Relaxed structures from a DFT study of Ru(OH) adsorbed on Ru(0001)

They can include metastable forms and reference structures, such as a clean host or a free molecule. Learned potentials proposed many of the starting structures, and made any amorphous part.

A slab (HORu65), relaxed in rev-vdW-DF2 with the first 32 atoms held:
67
Lattice="10.8425 0 0 -5.4212 9.3898 0 0 0 22.5" pbc="T T F"
Ru 0 1.565 6
Ru 2.711 1.565 6
Ru 5.421 1.565 6
Ru 8.132 1.565 6
Ru -1.355 3.912 6
Ru 1.355 3.912 6
Ru 4.066 3.912 6
Ru 6.777 3.912 6
Ru -2.711 6.26 6
Ru 0 6.26 6
Ru 2.711 6.26 6
Ru 5.421 6.26 6
Ru -4.066 8.607 6
Ru -1.355 8.607 6
Ru 1.355 8.607 6
Ru 4.066 8.607 6
Ru 1.355 0.783 8.138
Ru 4.066 0.783 8.138
Ru 6.777 0.783 8.138
Ru 9.487 0.783 8.138
Ru 0 3.13 8.138
Ru 2.711 3.13 8.138
Ru 5.421 3.13 8.138
Ru 8.132 3.13 8.138
Ru -1.355 5.477 8.138
Ru 1.355 5.477 8.138
Ru 4.066 5.477 8.138
Ru 6.777 5.477 8.138
Ru -2.711 7.825 8.138
Ru 0 7.825 8.138
Ru 2.711 7.825 8.138
Ru 5.421 7.825 8.138
Ru 0.005 1.561 10.261
Ru 2.711 1.56 10.266
Ru 5.425 1.563 10.266
Ru 8.137 1.564 10.267
Ru -1.349 3.909 10.268
Ru 1.362 3.909 10.264
Ru 4.068 3.913 10.269
Ru 6.784 3.909 10.267
Ru -2.709 6.259 10.28
Ru 0.005 6.257 10.264
Ru 2.716 6.258 10.26
Ru 5.432 6.26 10.28
Ru -4.061 8.597 10.279
Ru -1.348 8.604 10.268
Ru 1.359 8.602 10.266
Ru 4.073 8.604 10.265
Ru 1.354 0.758 12.338
Ru 4.06 0.79 12.333
Ru 6.78 0.779 12.326
Ru 9.486 0.785 12.332
Ru 5.418 3.132 12.333
Ru 8.135 3.127 12.336
Ru -1.365 5.482 12.342
Ru 4.085 5.49 12.34
Ru 6.778 5.468 12.332
Ru -2.702 7.829 12.333
Ru 0.006 7.823 12.336
Ru 2.71 7.828 12.333
Ru 5.42 7.825 12.334
Ru -0.098 3.068 12.383
Ru 2.81 3.072 12.383
Ru 1.359 5.593 12.39
Ru 1.35 3.954 14.092
O 1.398 3.945 15.973
H 1.726 4.743 16.43

A slab (HORu65), relaxed in rev-vdW-DF2 with the first 32 atoms held:
67
Lattice="10.8425 0 0 -5.4212 9.3898 0 0 0 22.5" pbc="T T F"
Ru 0 1.565 6
Ru 2.711 1.565 6
Ru 5.421 1.565 6
Ru 8.132 1.565 6
Ru -1.355 3.912 6
Ru 1.355 3.912 6
Ru 4.066 3.912 6
Ru 6.777 3.912 6
Ru -2.711 6.26 6
Ru 0 6.26 6
Ru 2.711 6.26 6
Ru 5.421 6.26 6
Ru -4.066 8.607 6
Ru -1.355 8.607 6
Ru 1.355 8.607 6
Ru 4.066 8.607 6
Ru 1.355 0.783 8.138
Ru 4.066 0.783 8.138
Ru 6.777 0.783 8.138
Ru 9.487 0.783 8.138
Ru 0 3.13 8.138
Ru 2.711 3.13 8.138
Ru 5.421 3.13 8.138
Ru 8.132 3.13 8.138
Ru -1.355 5.477 8.138
Ru 1.355 5.477 8.138
Ru 4.066 5.477 8.138
Ru 6.777 5.477 8.138
Ru -2.711 7.825 8.138
Ru 0 7.825 8.138
Ru 2.711 7.825 8.138
Ru 5.421 7.825 8.138
Ru -0.003 1.563 10.264
Ru 2.718 1.565 10.262
Ru 5.423 1.567 10.262
Ru 8.142 1.563 10.261
Ru -1.35 3.91 10.288
Ru 1.367 3.918 10.251
Ru 4.072 3.906 10.264
Ru 6.776 3.917 10.252
Ru -2.697 6.253 10.283
Ru -0.004 6.252 10.281
Ru 2.721 6.264 10.274
Ru 5.426 6.26 10.277
Ru -4.057 8.6 10.271
Ru -1.351 8.604 10.258
Ru 1.36 8.6 10.27
Ru 4.073 8.604 10.27
Ru 1.36 0.786 12.329
Ru 4.07 0.776 12.324
Ru 6.769 0.783 12.329
Ru 2.702 3.134 12.334
Ru 5.432 3.127 12.333
Ru 1.402 5.497 12.328
Ru 4.064 5.465 12.329
Ru 6.74 5.487 12.328
Ru -2.708 7.838 12.327
Ru 0.006 7.838 12.325
Ru 2.708 7.831 12.331
Ru 5.43 7.836 12.329
Ru 9.486 0.79 12.366
Ru 0.147 3.044 12.386
Ru 7.985 3.042 12.389
Ru -1.355 5.598 12.449
Ru -1.347 3.61 14.082
O -1.389 5.557 14.605
H -0.532 5.898 14.935
